Relaxed crystal structures

La3In2Ga3O12 (Ia-3d), relaxed in HSE06:
{"group": "Ia-3d", "cell": {"a": 12.952}, "sites": [["La", "24c", 0.125, 0, 0.25], ["In", "16a", 0, 0, 0], ["Ga", "24d", 0.375, 0, 0.25], ["O", "96h", 0.0315, 0.0548, 0.6553]]}

GaBO3 (R-3c), relaxed in HSE06:
{"group": "R-3c", "cell": {"a": 4.568, "c": 14.237}, "sites": [["Ga", "6b", 0, 0, 0], ["B", "6a", 0, 0, 0.25], ["O", "18e", 0.3006, 0, 0.25]]}

GaAl(BO3)2 (R-3), relaxed in HSE06:
{"group": "R-3", "cell": {"a": 4.513, "c": 13.995}, "sites": [["Ga", "3a", 0, 0, 0], ["Al", "3b", 0, 0, 0.5], ["B", "6c", 0, 0, 0.248], ["O", "18f", 0.2995, -0.0094, 0.2481]]}

GaAlO3 (C2/m), relaxed in HSE06:
{"group": "C2/m", "cell": {"a": 12.005, "b": 2.956, "c": 5.723, "beta": 104.32}, "sites": [["Ga", "4i", 0.0913, 0, 0.7969], ["Al", "4i", 0.3399, 0, 0.6812], ["O", "4i", 0.1644, 0, 0.1176], ["O", "4i", 0.5012, 0, 0.2597], ["O", "4i", 0.8247, 0, 0.4381]]}

GaAl3O6 (R3), relaxed in HSE06:
{"group": "R3", "cell": {"a": 4.81, "c": 13.09}, "sites": [["Ga", "3a", 0, 0, 0.355], ["Al", "3a", 0, 0, 0.1482], ["Al", "3a", 0, 0, 0.6442], ["Al", "3a", 0, 0, 0.849], ["O", "9b", 0.309, -0.0038, 0.2447], ["O", "9b", 0.6927, -0.0144, 0.7474]]}

ScGaO3 (P63/mmc), relaxed in HSE06:
{"group": "P6_3/mmc", "cell": {"a": 3.284, "c": 11.758}, "sites": [["Sc", "2a", 0, 0, 0], ["Ga", "2c", "1/3", "2/3", 0.25], ["O", "2b", 0, 0, 0.25], ["O", "4f", "1/3", "2/3", 0.0838]]}

GaAlO3 (P63/mmc), relaxed in HSE06:
{"group": "P6_3/mmc", "cell": {"a": 3.065, "c": 11.648}, "sites": [["Ga", "2a", 0, 0, 0], ["Al", "2c", "1/3", "2/3", 0.25], ["O", "2b", 0, 0, 0.25], ["O", "4f", "1/3", "2/3", 0.0846]]}

GaAl3O6 (Cm), relaxed in HSE06:
{"group": "Cm", "cell": {"a": 11.91, "b": 2.932, "c": 5.67, "beta": 104.18}, "sites": [["Ga", "2a", 0.0913, 0, 0.7969], ["Al", "2a", 0.9098, 0, 0.2042], ["Al", "2a", 0.3408, 0, 0.6823], ["Al", "2a", 0.659, 0, 0.3184], ["O", "2a", 0.1633, 0, 0.1179], ["O", "2a", 0.8387, 0, 0.8912], ["O", "2a", 0.4954, 0, 0.2553], ["O", "2a", 0.4991, 0, 0.7379], ["O", "2a", 0.8268, 0, 0.432], ["O", "2a", 0.1758, 0, 0.5615]]}

GaAl3O6 (Pna21), relaxed in HSE06:
{"group": "Pna2_1", "cell": {"a": 4.857, "b": 8.392, "c": 9.017}, "sites": [["Al", "4a", 0.1779, 0.0287, 0], ["Al", "4a", 0.1919, 0.3457, 0.2081], ["Ga", "4a", 0.1832, 0.3517, 0.7969], ["Al", "4a", 0.1861, 0.6608, 0.9844], ["O", "4a", 0.0347, 0.163, 0.8591], ["O", "4a", 0.0255, 0.4819, 0.3628], ["O", "4a", 0.0181, 0.8236, 0.8664], ["O", "4a", 0.1571, 0.3382, 0.5921], ["O", "4a", 0.1561, -0.0004, 0.59], ["O", "4a", 0.1518, 0.668, 0.6232]]}

GaAl3O6 (P-1), relaxed in HSE06:
{"group": "P-1", "cell": {"a": 6.127, "b": 5.865, "c": 5.671, "alpha": 90, "beta": 103.8, "gamma": 76.16}, "sites": [["Ga", "2i", 0.1804, 0.9548, 0.7959], ["Al", "2i", 0.1824, 0.4545, 0.7965], ["Al", "2i", 0.682, 0.8272, 0.6818], ["Al", "2i", 0.6818, 0.3318, 0.6825], ["O", "2i", 0.3254, 0.9191, 0.118], ["O", "2i", 0.3238, 0.4187, 0.1085], ["O", "2i", 0.9961, 0.7426, 0.2585], ["O", "2i", 0.9965, 0.2593, 0.2587], ["O", "2i", 0.6522, 0.5854, 0.4314], ["O", "2i", 0.6499, 0.0891, 0.4391]]}
